Relaxed structures from a DFT study of O at the coincidence interface of Mo(110) with N-terminated TiN(111)

They can include metastable forms and reference structures, such as a clean host or a free molecule. Learned potentials proposed many of the starting structures, and made any amorphous part.

A periodic cell (Mo83N52OTi39), relaxed in r2SCAN with the first 40 atoms held:
175
Lattice="7.2762 2.5725 0 -1.819 12.8626 0 -0.2757 -3.5504 21.373" pbc="T T T"
Ti 0.015 -1.74 17.378
Ti 2.944 -1.738 17.407
Ti 1.447 0.794 17.412
Ti 4.363 0.821 17.388
Ti 2.827 3.326 17.446
Ti 5.783 3.336 17.439
Ti 4.052 11.103 17.44
Ti -0.108 3.313 17.484
Ti 4.223 5.902 17.507
Ti -0.28 8.522 17.497
Ti 1.272 5.947 17.57
Ti 2.655 8.497 17.606
Ti 5.615 8.504 17.551
N -0.018 -0.075 18.58
N 2.939 -0.001 18.638
N 1.364 2.379 18.619
N 4.292 2.438 18.578
N 1.493 -2.5 18.743
N 5.896 0.07 18.739
N 2.763 4.922 18.721
N 5.657 4.893 18.734
N -0.099 4.889 18.769
N 4.308 7.502 18.804
N 2.532 10.395 18.79
N 5.403 10.395 18.83
N 1.118 7.726 18.938
Mo 1.327 3.854 20.045
Mo 0.167 -1.526 20.117
Mo 2.932 -1.48 20.129
Mo 4.039 3.883 20.07
Mo 5.771 6.43 20.092
Mo 2.882 6.502 20.074
Mo -0.609 1.146 20.228
Mo 2.06 1.147 20.243
Mo 4.737 1.131 20.185
Mo -0.511 8.806 20.2
Mo 3.935 11.397 20.162
Mo 0.17 6.25 20.304
Mo 4.79 8.903 20.287
Mo 2.164 9.014 20.381
Mo 1.467 3.443 1.002
Mo 4.183 3.447 1.03
Mo 6.905 3.445 1.044
Mo 5.999 6.037 0.964
Mo 0.53 6.059 1.001
Mo 3.252 6.056 0.966
Mo 2.369 8.62 1.017
Mo 5.08 8.639 1.012
Mo 2.343 0.891 1.076
Mo -0.379 8.594 1.098
Mo -1.288 11.189 1.113
Mo 1.449 11.168 1.12
Mo 4.179 11.161 1.103
Mo 3.27 13.774 1.141
Mo -0.36 4.752 3.245
Mo 2.355 4.755 3.243
Mo 0.508 2.186 3.268
Mo 3.23 2.183 3.282
Mo 5.968 2.183 3.293
Mo 5.065 4.753 3.259
Mo 1.471 7.316 3.269
Mo 4.197 7.321 3.253
Mo 0.536 9.879 3.311
Mo 3.274 9.881 3.299
Mo 6.007 9.883 3.284
Mo -0.392 12.459 3.296
Mo 2.339 12.46 3.313
Mo 5.076 12.456 3.325
Mo 2.34 0.884 5.489
Mo 1.439 3.473 5.484
Mo 4.172 3.473 5.479
Mo 6.908 3.453 5.473
Mo 0.549 6.038 5.483
Mo 3.271 6.039 5.492
Mo 5.999 6.04 5.499
Mo -0.374 8.6 5.505
Mo 2.351 8.602 5.491
Mo 5.097 8.601 5.492
Mo -1.309 11.157 5.5
Mo 1.426 11.163 5.505
Mo 4.156 11.163 5.51
Mo 3.243 13.736 5.501
Mo 1.365 -0.466 7.707
Mo 0.558 2.147 7.735
Mo 3.206 2.134 7.697
Mo 5.925 2.137 7.695
Mo 5.122 4.683 7.654
Mo -0.243 4.787 7.748
Mo 2.427 4.787 7.707
Mo -1.266 7.346 7.723
Mo 1.491 7.33 7.74
Mo 4.188 7.369 7.717
Mo 2.269 12.416 7.741
Mo 0.503 9.85 7.76
Mo 3.261 9.86 7.759
Mo 5.007 12.429 7.76
O 5.599 6.82 9.164
Mo 1.574 0.694 10.046
Mo 4.57 0.788 10.034
Mo 4.005 5.783 10.002
Mo 2.654 8.438 10.036
Mo -0.199 8.465 10.036
Mo 5.557 8.669 10.02
Mo -1.597 11.089 10.038
Mo 1.318 11.051 10.005
Mo 4.166 11.059 10.027
Mo 0.004 3.219 10.119
Mo 2.895 3.308 10.053
Mo 5.861 3.332 10.069
Mo 1.202 5.886 10.074
N 3.053 -0.07 11.287
N 0.068 -0.042 11.306
N 1.444 2.482 11.329
N 4.371 2.528 11.31
N -0.249 5.089 11.338
N 5.659 5.106 11.291
N 4.142 7.616 11.321
N -0.194 10.203 11.315
N 2.702 10.177 11.329
N 4.167 12.785 11.306
N 2.692 5.059 11.367
N 1.23 7.614 11.357
N 5.601 10.24 11.369
Ti 1.53 -0.917 12.531
Ti 2.885 1.677 12.542
Ti 5.859 1.653 12.525
Ti 2.645 11.924 12.54
Ti -0.068 1.666 12.569
Ti 1.317 4.238 12.594
Ti 4.282 4.229 12.593
Ti -0.194 6.754 12.628
Ti 2.731 6.799 12.629
Ti 5.641 6.785 12.562
Ti -1.702 9.331 12.589
Ti 1.219 9.349 12.599
Ti 4.137 9.333 12.615
N 0.069 -1.793 13.737
N 1.461 0.783 13.731
N 4.402 0.787 13.724
N 5.782 3.356 13.741
N -0.122 3.363 13.777
N 2.828 3.36 13.769
N 1.271 5.927 13.823
N 4.21 5.934 13.8
N -0.235 8.485 13.806
N 2.688 8.488 13.821
N 5.614 8.493 13.815
N 1.182 11.064 13.76
N 4.111 11.06 13.787
Ti 0.006 -0.072 14.971
Ti 2.957 -0.09 14.989
Ti 5.877 -0.086 15.007
Ti 1.387 2.475 14.987
Ti 4.346 2.498 14.986
Ti 2.758 5.053 15.03
Ti 5.709 5.061 15
Ti -0.283 10.203 15.028
Ti 2.656 10.194 15.048
Ti -0.179 5.045 15.066
Ti 1.236 7.631 15.096
Ti 4.169 7.631 15.09
Ti 5.59 10.208 15.078
N 1.482 -0.921 16.186
N 4.422 -0.928 16.218
N -0.068 1.636 16.209
N 2.884 1.64 16.182
N 5.826 1.648 16.18
N 4.266 4.205 16.237
N 1.317 4.204 16.281
N -0.209 6.769 16.338
N 2.722 6.77 16.34
N 5.658 6.77 16.308
N 1.204 9.349 16.302
N 4.125 9.341 16.337
N -1.739 9.359 16.253

A periodic cell (Mo83N52OTi39), relaxed in r2SCAN with the first 40 atoms held:
175
Lattice="7.2762 2.5725 0 -1.819 12.8626 0 -0.2757 -3.5504 21.373" pbc="T T T"
Ti 0.015 -1.74 17.378
Ti 2.944 -1.738 17.407
Ti 1.447 0.794 17.412
Ti 4.363 0.821 17.388
Ti 2.827 3.326 17.446
Ti 5.783 3.336 17.439
Ti 4.052 11.103 17.44
Ti -0.108 3.313 17.484
Ti 4.223 5.902 17.507
Ti -0.28 8.522 17.497
Ti 1.272 5.947 17.57
Ti 2.655 8.497 17.606
Ti 5.615 8.504 17.551
N -0.018 -0.075 18.58
N 2.939 -0.001 18.638
N 1.364 2.379 18.619
N 4.292 2.438 18.578
N 1.493 -2.5 18.743
N 5.896 0.07 18.739
N 2.763 4.922 18.721
N 5.657 4.893 18.734
N -0.099 4.889 18.769
N 4.308 7.502 18.804
N 2.532 10.395 18.79
N 5.403 10.395 18.83
N 1.118 7.726 18.938
Mo 1.327 3.854 20.045
Mo 0.167 -1.526 20.117
Mo 2.932 -1.48 20.129
Mo 4.039 3.883 20.07
Mo 5.771 6.43 20.092
Mo 2.882 6.502 20.074
Mo -0.609 1.146 20.228
Mo 2.06 1.147 20.243
Mo 4.737 1.131 20.185
Mo -0.511 8.806 20.2
Mo 3.935 11.397 20.162
Mo 0.17 6.25 20.304
Mo 4.79 8.903 20.287
Mo 2.164 9.014 20.381
Mo 1.48 3.443 1.003
Mo 4.194 3.447 1.028
Mo 6.919 3.445 1.041
Mo 6.011 6.037 0.966
Mo 0.544 6.059 1.002
Mo 3.263 6.058 0.966
Mo 2.382 8.623 1.015
Mo 5.093 8.639 1.014
Mo 2.353 0.89 1.075
Mo -0.364 8.594 1.097
Mo -1.274 11.185 1.112
Mo 1.46 11.168 1.122
Mo 4.193 11.161 1.103
Mo 3.283 13.775 1.144
Mo -0.334 4.754 3.249
Mo 2.381 4.759 3.243
Mo 0.531 2.186 3.269
Mo 3.256 2.186 3.284
Mo 5.99 2.184 3.29
Mo 5.093 4.755 3.254
Mo 1.491 7.321 3.272
Mo 4.22 7.326 3.251
Mo 0.559 9.881 3.312
Mo 3.297 9.884 3.3
Mo 6.033 9.882 3.29
Mo -0.373 12.465 3.298
Mo 2.365 12.459 3.31
Mo 5.1 12.457 3.325
Mo 2.384 0.877 5.478
Mo 1.483 3.476 5.49
Mo 4.199 3.48 5.475
Mo 6.929 3.467 5.488
Mo 0.591 6.038 5.491
Mo 6.036 6.05 5.493
Mo 3.318 6.054 5.479
Mo -0.35 8.598 5.513
Mo 2.396 8.609 5.496
Mo 5.124 8.611 5.492
Mo -1.276 11.162 5.504
Mo 1.452 11.16 5.506
Mo 4.194 11.166 5.512
Mo 3.277 13.741 5.494
Mo 1.396 -0.441 7.717
Mo 0.586 2.1 7.654
Mo 3.288 2.123 7.711
Mo 5.948 2.126 7.696
Mo -0.271 4.803 7.723
Mo 2.569 4.806 7.726
Mo 5.203 4.788 7.717
Mo 1.53 7.371 7.714
Mo 4.283 7.353 7.73
Mo 2.305 12.397 7.724
Mo -1.212 7.301 7.762
Mo 0.518 9.867 7.764
Mo 3.3 9.864 7.762
Mo 5.045 12.422 7.756
O 1.193 4.276 9.161
Mo 4.536 0.716 10.019
Mo -0.358 3.218 10.011
Mo 1.176 6.11 10.016
Mo 5.543 8.443 10.039
Mo -0.227 8.49 10.036
Mo 2.685 8.47 10.043
Mo 4.193 11.045 10.02
Mo -1.615 11.083 10.025
Mo 1.291 11.076 10.039
Mo 1.567 0.783 10.073
Mo 2.934 3.234 10.096
Mo 5.866 3.316 10.06
Mo 4.117 5.903 10.075
N 3.029 -0.052 11.298
N 0.058 -0.047 11.302
N 4.381 2.492 11.303
N 1.317 2.553 11.276
N -0.229 5.064 11.323
N 2.666 5.106 11.328
N -0.206 10.208 11.321
N 2.701 10.197 11.331
N 5.599 10.178 11.338
N 4.157 12.783 11.298
N 5.608 5.07 11.366
N 4.13 7.627 11.36
N 1.221 7.675 11.377
Ti 1.517 -0.923 12.523
Ti 2.87 1.663 12.548
Ti 5.825 1.664 12.526
Ti 1.285 4.228 12.544
Ti 2.637 11.934 12.545
Ti -0.063 1.663 12.573
Ti 4.242 4.245 12.579
Ti -0.222 6.767 12.626
Ti 2.721 6.765 12.626
Ti 5.643 6.803 12.627
Ti -1.712 9.346 12.568
Ti 1.219 9.335 12.615
Ti 4.135 9.352 12.608
N 0.057 -1.787 13.734
N 1.443 0.784 13.728
N 4.392 0.786 13.729
N 5.765 3.357 13.744
N -0.134 3.365 13.78
N 2.809 3.362 13.753
N 1.26 5.929 13.811
N 4.195 5.931 13.815
N -0.243 8.491 13.808
N 2.681 8.489 13.822
N 5.605 8.499 13.823
N 1.174 11.068 13.757
N 4.105 11.061 13.781
Ti 0.006 -0.073 14.98
Ti 2.942 -0.079 14.977
Ti 5.877 -0.092 15.005
Ti 1.367 2.489 14.977
Ti 4.331 2.489 14.985
Ti 2.747 5.048 15.029
Ti 5.694 5.054 15
Ti -0.291 10.205 15.029
Ti -0.178 5.052 15.068
Ti 1.233 7.636 15.107
Ti 4.156 7.637 15.09
Ti 2.649 10.202 15.055
Ti 5.587 10.201 15.071
N 1.483 -0.922 16.188
N 4.413 -0.92 16.216
N -0.074 1.635 16.208
N 2.873 1.644 16.182
N 5.82 1.648 16.175
N 4.261 4.202 16.237
N 1.312 4.206 16.285
N -0.213 6.77 16.34
N 2.719 6.771 16.341
N 5.656 6.769 16.305
N 4.122 9.344 16.337
N -1.741 9.356 16.251
N 1.201 9.352 16.304

A periodic cell (Mo83N52OTi39), relaxed in r2SCAN with the first 40 atoms held:
175
Lattice="7.2762 2.5725 0 -1.819 12.8626 0 -0.2757 -3.5504 21.373" pbc="T T T"
Ti 0.015 -1.74 17.378
Ti 2.944 -1.738 17.407
Ti 1.447 0.794 17.412
Ti 4.363 0.821 17.388
Ti 2.827 3.326 17.446
Ti 5.783 3.336 17.439
Ti 4.052 11.103 17.44
Ti -0.108 3.313 17.484
Ti 4.223 5.902 17.507
Ti -0.28 8.522 17.497
Ti 1.272 5.947 17.57
Ti 2.655 8.497 17.606
Ti 5.615 8.504 17.551
N -0.018 -0.075 18.58
N 2.939 -0.001 18.638
N 1.364 2.379 18.619
N 4.292 2.438 18.578
N 1.493 -2.5 18.743
N 5.896 0.07 18.739
N 2.763 4.922 18.721
N 5.657 4.893 18.734
N -0.099 4.889 18.769
N 4.308 7.502 18.804
N 2.532 10.395 18.79
N 5.403 10.395 18.83
N 1.118 7.726 18.938
Mo 1.327 3.854 20.045
Mo 0.167 -1.526 20.117
Mo 2.932 -1.48 20.129
Mo 4.039 3.883 20.07
Mo 5.771 6.43 20.092
Mo 2.882 6.502 20.074
Mo -0.609 1.146 20.228
Mo 2.06 1.147 20.243
Mo 4.737 1.131 20.185
Mo -0.511 8.806 20.2
Mo 3.935 11.397 20.162
Mo 0.17 6.25 20.304
Mo 4.79 8.903 20.287
Mo 2.164 9.014 20.381
Mo 1.46 3.447 1.003
Mo 6.897 3.45 1.044
Mo 4.172 3.452 1.032
Mo 5.991 6.042 0.963
Mo 0.523 6.061 1.001
Mo 3.244 6.061 0.965
Mo 2.36 8.623 1.016
Mo 5.07 8.643 1.01
Mo 2.334 0.895 1.072
Mo -0.39 8.599 1.1
Mo -1.296 11.193 1.112
Mo 1.437 11.173 1.12
Mo 4.167 11.165 1.106
Mo 3.258 13.781 1.141
Mo -0.379 4.756 3.244
Mo 2.339 4.761 3.246
Mo 0.491 2.192 3.266
Mo 3.215 2.189 3.285
Mo 5.955 2.188 3.289
Mo 5.049 4.763 3.261
Mo 1.455 7.322 3.271
Mo 4.179 7.327 3.252
Mo 0.52 9.886 3.31
Mo 3.256 9.891 3.295
Mo 5.992 9.886 3.282
Mo -0.413 12.469 3.296
Mo 2.32 12.468 3.314
Mo 5.055 12.464 3.322
Mo 2.315 0.891 5.494
Mo 1.427 3.483 5.487
Mo 4.161 3.472 5.466
Mo 6.874 3.472 5.481
Mo 0.517 6.039 5.488
Mo 3.248 6.044 5.502
Mo 5.973 6.048 5.496
Mo -0.418 8.611 5.493
Mo 2.334 8.602 5.497
Mo 5.064 8.608 5.493
Mo -1.33 11.173 5.497
Mo 1.395 11.172 5.504
Mo 4.137 11.173 5.503
Mo 3.219 13.739 5.498
Mo 1.33 -0.434 7.722
Mo 5.903 2.131 7.692
Mo 0.508 2.176 7.724
Mo 3.205 2.158 7.685
Mo 2.4 4.721 7.665
Mo -0.339 4.793 7.704
Mo 5.122 4.756 7.738
Mo 1.379 7.383 7.702
Mo 3.218 9.907 7.728
Mo 2.236 12.431 7.748
Mo -1.296 7.317 7.751
Mo 4.235 7.352 7.769
Mo 0.461 9.864 7.755
Mo 4.991 12.423 7.755
O 2.73 6.784 9.153
Mo 4.59 0.805 10.047
Mo 1.093 5.775 9.99
Mo -0.233 8.445 10.033
Mo 2.667 8.653 10.021
Mo 4.191 11.035 10.025
Mo -1.566 11.061 9.995
Mo 1.281 11.063 10.017
Mo 1.62 0.762 10.056
Mo -0.074 3.304 10.06
Mo 2.867 3.31 10.059
Mo 5.878 3.254 10.062
Mo 4.354 5.762 10.123
Mo 5.572 8.444 10.069
N 0.104 -0.063 11.29
N 3.068 -0.065 11.297
N 1.405 2.522 11.328
N 4.369 2.538 11.313
N 2.726 5.083 11.304
N 1.238 7.596 11.314
N 4.12 7.636 11.335
N -0.193 10.187 11.318
N 5.608 10.179 11.348
N 4.181 12.783 11.294
N -0.223 5.047 11.365
N 5.778 5.036 11.361
N 2.704 10.234 11.355
Ti 1.54 -0.928 12.529
Ti 2.915 1.666 12.542
Ti 5.871 1.661 12.526
Ti -0.058 1.676 12.564
Ti 1.347 4.221 12.61
Ti 4.264 4.231 12.589
Ti -0.187 6.788 12.626
Ti 2.723 6.78 12.569
Ti 5.666 6.794 12.614
Ti -1.703 9.346 12.575
Ti 1.223 9.328 12.602
Ti 4.168 9.32 12.62
Ti 2.656 11.909 12.556
N 0.076 -1.796 13.739
N 1.468 0.783 13.726
N 4.413 0.781 13.724
N 5.794 3.355 13.745
N -0.109 3.36 13.796
N 2.84 3.357 13.767
N 1.282 5.93 13.809
N 4.219 5.931 13.796
N -0.228 8.484 13.803
N 2.696 8.481 13.811
N 5.625 8.489 13.825
N 1.189 11.062 13.765
N 4.117 11.056 13.784
Ti 0.021 -0.086 14.983
Ti 2.955 -0.084 14.991
Ti 5.883 -0.089 15.006
Ti 1.4 2.483 14.988
Ti 4.342 2.498 14.977
Ti 5.725 5.046 15.01
Ti 2.771 5.057 15.03
Ti -0.276 10.195 15.023
Ti -0.172 5.052 15.068
Ti 1.248 7.625 15.097
Ti 4.166 7.624 15.088
Ti 2.658 10.2 15.052
Ti 5.593 10.203 15.065
N 1.491 -0.929 16.188
N 4.424 -0.925 16.219
N -0.058 1.631 16.209
N 2.888 1.641 16.186
N 5.824 1.649 16.177
N 4.271 4.206 16.239
N -1.737 9.356 16.25
N 1.32 4.207 16.281
N -0.207 6.769 16.338
N 2.723 6.771 16.344
N 5.661 6.768 16.305
N 1.208 9.346 16.302
N 4.128 9.341 16.334

A periodic cell (Mo83N52OTi39), relaxed in r2SCAN with the first 40 atoms held:
175
Lattice="7.2762 2.5725 0 -1.819 12.8626 0 -0.2757 -3.5504 21.373" pbc="T T T"
Ti 0.015 -1.74 17.378
Ti 2.944 -1.738 17.407
Ti 1.447 0.794 17.412
Ti 4.363 0.821 17.388
Ti 2.827 3.326 17.446
Ti 5.783 3.336 17.439
Ti 4.052 11.103 17.44
Ti -0.108 3.313 17.484
Ti 4.223 5.902 17.507
Ti -0.28 8.522 17.497
Ti 1.272 5.947 17.57
Ti 2.655 8.497 17.606
Ti 5.615 8.504 17.551
N -0.018 -0.075 18.58
N 2.939 -0.001 18.638
N 1.364 2.379 18.619
N 4.292 2.438 18.578
N 1.493 -2.5 18.743
N 5.896 0.07 18.739
N 2.763 4.922 18.721
N 5.657 4.893 18.734
N -0.099 4.889 18.769
N 4.308 7.502 18.804
N 2.532 10.395 18.79
N 5.403 10.395 18.83
N 1.118 7.726 18.938
Mo 1.327 3.854 20.045
Mo 0.167 -1.526 20.117
Mo 2.932 -1.48 20.129
Mo 4.039 3.883 20.07
Mo 5.771 6.43 20.092
Mo 2.882 6.502 20.074
Mo -0.609 1.146 20.228
Mo 2.06 1.147 20.243
Mo 4.737 1.131 20.185
Mo -0.511 8.806 20.2
Mo 3.935 11.397 20.162
Mo 0.17 6.25 20.304
Mo 4.79 8.903 20.287
Mo 2.164 9.014 20.381
Mo 1.449 3.452 1.005
Mo 4.163 3.457 1.031
Mo 6.886 3.454 1.041
Mo 5.982 6.046 0.965
Mo 0.513 6.067 1.001
Mo 3.234 6.066 0.966
Mo 2.35 8.627 1.016
Mo 5.061 8.646 1.01
Mo 2.32 0.901 1.071
Mo -0.4 8.601 1.1
Mo -1.308 11.197 1.11
Mo 1.425 11.176 1.122
Mo 4.154 11.17 1.107
Mo 3.247 13.785 1.14
Mo -0.396 4.763 3.247
Mo 0.472 2.198 3.27
Mo 3.197 2.197 3.283
Mo 5.932 2.197 3.288
Mo 2.319 4.771 3.251
Mo 5.03 4.769 3.259
Mo 1.435 7.327 3.274
Mo 4.158 7.331 3.252
Mo 0.5 9.895 3.308
Mo 3.238 9.893 3.291
Mo 5.973 9.893 3.284
Mo -0.435 12.477 3.297
Mo 2.294 12.478 3.309
Mo 5.037 12.471 3.321
Mo 2.285 0.894 5.493
Mo 5.008 0.894 5.494
Mo 1.403 3.485 5.478
Mo 4.124 3.489 5.47
Mo 6.843 3.48 5.488
Mo 0.494 6.049 5.498
Mo 3.225 6.051 5.501
Mo 5.957 6.063 5.501
Mo -0.435 8.611 5.504
Mo 2.3 8.607 5.505
Mo 5.033 8.614 5.49
Mo -1.365 11.182 5.495
Mo 1.371 11.18 5.499
Mo 4.082 11.193 5.482
Mo 1.292 -0.427 7.725
Mo 0.484 2.197 7.705
Mo 3.168 2.156 7.686
Mo 5.858 2.159 7.702
Mo -0.338 4.763 7.7
Mo 2.391 4.787 7.73
Mo 5.074 4.786 7.737
Mo 4.163 7.364 7.713
Mo 0.422 9.897 7.734
Mo 5.835 9.973 7.685
Mo 2.205 12.426 7.745
Mo 4.935 12.447 7.748
Mo 1.442 7.352 7.776
Mo 3.183 9.883 7.755
O -0.143 6.724 9.126
Mo 4.621 0.778 10.004
Mo 5.462 8.338 9.985
Mo -0.22 8.631 10.021
Mo 1.3 11.037 10.017
Mo 4.157 11.024 10.029
Mo -1.608 11.067 10.006
Mo 1.647 0.783 10.06
Mo 2.902 3.248 10.07
Mo -0.095 3.299 10.068
Mo 5.917 3.307 10.072
Mo 1.441 5.727 10.112
Mo 4.261 5.864 10.07
Mo 2.677 8.438 10.06
N 0.124 -0.057 11.294
N 3.083 -0.072 11.282
N 1.407 2.526 11.328
N 4.415 2.513 11.305
N -0.198 5.064 11.312
N 5.734 5.077 11.348
N 1.223 7.605 11.326
N -0.194 10.229 11.337
N 2.706 10.176 11.336
N 5.614 10.152 11.302
N 4.181 12.77 11.302
N 2.846 5.017 11.387
N 4.143 7.603 11.363
Ti 1.55 -0.945 12.536
Ti 5.884 1.647 12.529
Ti 2.93 1.669 12.538
Ti 2.657 11.922 12.547
Ti -0.026 1.663 12.568
Ti 1.328 4.218 12.603
Ti 4.279 4.237 12.591
Ti -0.195 6.766 12.568
Ti 2.746 6.786 12.628
Ti 5.693 6.776 12.623
Ti -1.695 9.319 12.572
Ti 1.253 9.313 12.608
Ti 4.171 9.352 12.613
N 0.084 -1.8 13.742
N 1.481 0.773 13.725
N 4.42 0.778 13.726
N 5.804 3.351 13.741
N -0.098 3.358 13.794
N 2.852 3.353 13.771
N 1.289 5.923 13.805
N 4.231 5.926 13.817
N -0.22 8.475 13.794
N 2.705 8.477 13.822
N 5.633 8.491 13.813
N 1.195 11.057 13.761
N 4.125 11.053 13.782
Ti 0.021 -0.079 14.986
Ti 2.96 -0.088 14.989
Ti 5.89 -0.097 15
Ti 1.396 2.479 14.98
Ti 4.36 2.481 14.99
Ti 2.784 5.043 15.04
Ti 5.737 5.052 15.009
Ti -0.274 10.2 15.024
Ti 2.661 10.191 15.042
Ti -0.158 5.053 15.068
Ti 1.243 7.619 15.095
Ti 4.172 7.627 15.091
Ti 5.603 10.197 15.067
N 1.493 -0.927 16.188
N 4.425 -0.928 16.215
N -0.054 1.631 16.213
N 2.888 1.64 16.183
N 5.834 1.64 16.18
N 4.28 4.2 16.239
N -1.733 9.353 16.249
N 1.325 4.206 16.283
N -0.207 6.768 16.341
N 2.725 6.769 16.34
N 5.665 6.77 16.305
N 1.209 9.345 16.3
N 4.13 9.341 16.335

A periodic cell (Mo83N52OTi39), relaxed in r2SCAN with the first 40 atoms held:
175
Lattice="7.2762 2.5725 0 -1.819 12.8626 0 -0.2757 -3.5504 21.373" pbc="T T T"
Ti 0.015 -1.74 17.378
Ti 2.944 -1.738 17.407
Ti 1.447 0.794 17.412
Ti 4.363 0.821 17.388
Ti 2.827 3.326 17.446
Ti 5.783 3.336 17.439
Ti 4.052 11.103 17.44
Ti -0.108 3.313 17.484
Ti 4.223 5.902 17.507
Ti -0.28 8.522 17.497
Ti 1.272 5.947 17.57
Ti 2.655 8.497 17.606
Ti 5.615 8.504 17.551
N -0.018 -0.075 18.58
N 2.939 -0.001 18.638
N 1.364 2.379 18.619
N 4.292 2.438 18.578
N 1.493 -2.5 18.743
N 5.896 0.07 18.739
N 2.763 4.922 18.721
N 5.657 4.893 18.734
N -0.099 4.889 18.769
N 4.308 7.502 18.804
N 2.532 10.395 18.79
N 5.403 10.395 18.83
N 1.118 7.726 18.938
Mo 1.327 3.854 20.045
Mo 0.167 -1.526 20.117
Mo 2.932 -1.48 20.129
Mo 4.039 3.883 20.07
Mo 5.771 6.43 20.092
Mo 2.882 6.502 20.074
Mo -0.609 1.146 20.228
Mo 2.06 1.147 20.243
Mo 4.737 1.131 20.185
Mo -0.511 8.806 20.2
Mo 3.935 11.397 20.162
Mo 0.17 6.25 20.304
Mo 4.79 8.903 20.287
Mo 2.164 9.014 20.381
Mo 1.49 3.444 1.006
Mo 4.205 3.448 1.031
Mo 6.929 3.446 1.04
Mo 6.021 6.038 0.967
Mo 0.555 6.06 1.002
Mo 3.276 6.059 0.967
Mo 2.394 8.623 1.014
Mo 5.104 8.643 1.012
Mo 2.366 0.893 1.073
Mo -0.351 8.594 1.095
Mo -1.261 11.189 1.116
Mo 1.472 11.166 1.12
Mo 4.204 11.163 1.103
Mo 3.293 13.775 1.142
Mo -0.311 4.762 3.247
Mo 2.405 4.764 3.249
Mo 0.56 2.191 3.263
Mo 3.279 2.191 3.287
Mo 6.018 2.189 3.291
Mo 5.117 4.762 3.255
Mo 1.516 7.321 3.277
Mo 4.238 7.33 3.252
Mo 0.584 9.884 3.312
Mo 3.317 9.887 3.3
Mo 6.055 9.887 3.29
Mo -0.35 12.469 3.295
Mo 2.382 12.467 3.312
Mo 5.125 12.457 3.32
Mo -0.312 0.909 5.48
Mo 2.409 0.895 5.499
Mo 1.525 3.492 5.491
Mo 4.247 3.487 5.482
Mo 0.62 6.05 5.496
Mo 3.359 6.054 5.495
Mo 6.086 6.072 5.469
Mo -0.314 8.602 5.516
Mo 2.418 8.606 5.503
Mo 5.16 8.625 5.49
Mo -1.238 11.169 5.492
Mo 1.484 11.164 5.51
Mo 4.218 11.168 5.508
Mo 3.323 13.738 5.481
Mo 1.433 -0.445 7.714
Mo 3.336 2.097 7.651
Mo 6.041 2.113 7.692
Mo 0.701 2.226 7.732
Mo -0.203 4.81 7.716
Mo 2.543 4.81 7.74
Mo 5.378 4.829 7.701
Mo 4.319 7.393 7.705
Mo 2.343 12.423 7.733
Mo 5.078 12.407 7.737
Mo -1.182 7.312 7.76
Mo 1.583 7.322 7.756
Mo 0.556 9.859 7.762
Mo 3.31 9.881 7.763
O 4.068 4.298 9.161
Mo 2.57 3.209 10.03
Mo 1.163 5.881 10.043
Mo 4.079 6.121 10.013
Mo -0.21 8.474 10.032
Mo 2.653 8.493 10.043
Mo 5.572 8.475 10.047
Mo -1.626 11.017 10
Mo 1.277 11.083 10.026
Mo 4.174 11.062 10.04
Mo 1.543 0.756 10.073
Mo 4.524 0.799 10.059
Mo 5.87 3.246 10.069
Mo -0.245 3.343 10.069
N 0.031 -0.08 11.289
N 3.006 -0.056 11.299
N 4.264 2.558 11.266
N 2.682 5.077 11.32
N 5.586 5.114 11.312
N 1.215 7.612 11.345
N -0.213 10.203 11.314
N 2.69 10.203 11.331
N 5.596 10.196 11.342
N 4.14 12.798 11.297
N 1.244 2.508 11.368
N -0.244 5.068 11.358
N 4.12 7.685 11.38
Ti 1.475 -0.916 12.523
Ti 5.802 1.647 12.539
Ti 4.205 4.239 12.527
Ti 2.618 11.928 12.534
Ti -0.112 1.677 12.567
Ti 2.863 1.662 12.55
Ti 1.279 4.245 12.617
Ti -0.225 6.784 12.617
Ti 2.692 6.777 12.624
Ti 5.63 6.77 12.617
Ti 1.208 9.348 12.591
Ti 4.133 9.34 12.626
Ti -1.726 9.355 12.569
N 0.044 -1.789 13.74
N 1.421 0.782 13.731
N 4.368 0.785 13.726
N 5.738 3.359 13.732
N -0.155 3.362 13.798
N 2.795 3.362 13.756
N 1.248 5.937 13.82
N 4.182 5.933 13.803
N -0.251 8.491 13.799
N 2.671 8.495 13.821
N 5.598 8.5 13.824
N 1.158 11.071 13.752
N 4.093 11.065 13.777
Ti -0.012 -0.083 14.981
Ti 2.938 -0.081 14.983
Ti 5.862 -0.083 14.992
Ti 1.35 2.482 14.98
Ti 4.309 2.504 14.976
Ti 2.745 5.055 15.032
Ti 5.678 5.051 15.001
Ti -0.294 10.2 15.027
Ti -0.194 5.058 15.068
Ti 1.228 7.628 15.097
Ti 4.148 7.643 15.099
Ti 2.64 10.203 15.056
Ti 5.578 10.21 15.078
N 1.476 -0.922 16.184
N 4.412 -0.922 16.217
N -0.082 1.632 16.209
N 2.865 1.642 16.181
N 5.807 1.649 16.176
N 4.254 4.204 16.241
N -1.751 9.363 16.25
N 1.308 4.205 16.282
N -0.216 6.772 16.34
N 2.714 6.774 16.343
N 5.651 6.769 16.306
N 1.197 9.348 16.301
N 4.118 9.346 16.338
